Orthorhombic LaMoAl4 from first principles

This crystal was modelled from LaFeAl4 (Pmma; itself a constructed crystal) by replacing Fe by Mo.

Method
VASP relaxed the cell in r2SCAN, with PBE PAW potentials (Al, Mo_sv, La), a 500 eV cutoff, Gaussian smearing of 0.1 eV. A copy was also relaxed with PBEsol (VASP) and the machine-learned potential PET-OMat-S.

Computing times, on virtual CPUs of a shared Intel Xeon server
Method | k-points | One run
r2SCAN (VASP) | 4×7×4 | not given
PBEsol (VASP) | 4×7×4 | not given
PET-OMat-S | n/a | under 1 s on 1 CPU
PBEsol+DMFT (w2dynamics) | 10×6×4 | 10 min on 8 CPUs
One run is the wall time to compute the 12-atom cell from scratch, at fixed geometry with those k-points, plus any analysis of its bands, orbitals and charges, which differs between methods. DMFT's k-points and times are for primitive cells, which can have fewer atoms, and one run covers its bands and all the iterations of its loop.

A machine-learned potential finds that this structure, once disturbed, distorts and gains at least 9 meV per atom. The density of states is a broadened average over interpolated bands, and can be 20% or more from the value at the Fermi level itself.

Structure
{"space_group": "Pmma (No. 51)", "abc_angstrom": [8.351, 3.889, 7.35], "angles": [90, 90, 90], "sites": [["Al", "2a", 0, 0, 0], ["Al", "2f", 0.25, 0.5, 0.0469], ["Al", "4j", 0.049, 0.5, 0.7032], ["Mo", "2e", 0.75, 0, 0.1961], ["La", "2e", 0.25, 0, 0.3798]]}

Stability
At 0 K, PET-OMat-S finds it unstable, with imaginary vibration in a supercell of 24 atoms (down to 43i cm⁻¹).

Properties
Method | Formation energy (eV/atom) | Volume per atom (Å³) | Bulk modulus (GPa) | Density of states within 0.4 eV of E_F (states/eV per atom)
r2SCAN | −0.274 | 19.89 | n/a | 0.48
PBEsol | −0.247 | 19.42 | n/a | 0.52
PET-OMat-S | −0.270 | 20.06 | 70 | n/a

It has no band gap in r2SCAN. Dynamical mean-field theory (PBEsol+DMFT in w2dynamics; U = 3.2 eV and J = 0.53 eV on Mo d; no 4f states) describes the paramagnet at 600 K. Such results depend on U and J. The paramagnet is a Fermi liquid. It has a mass enhancement of 1.1 and no large unscreened d moment.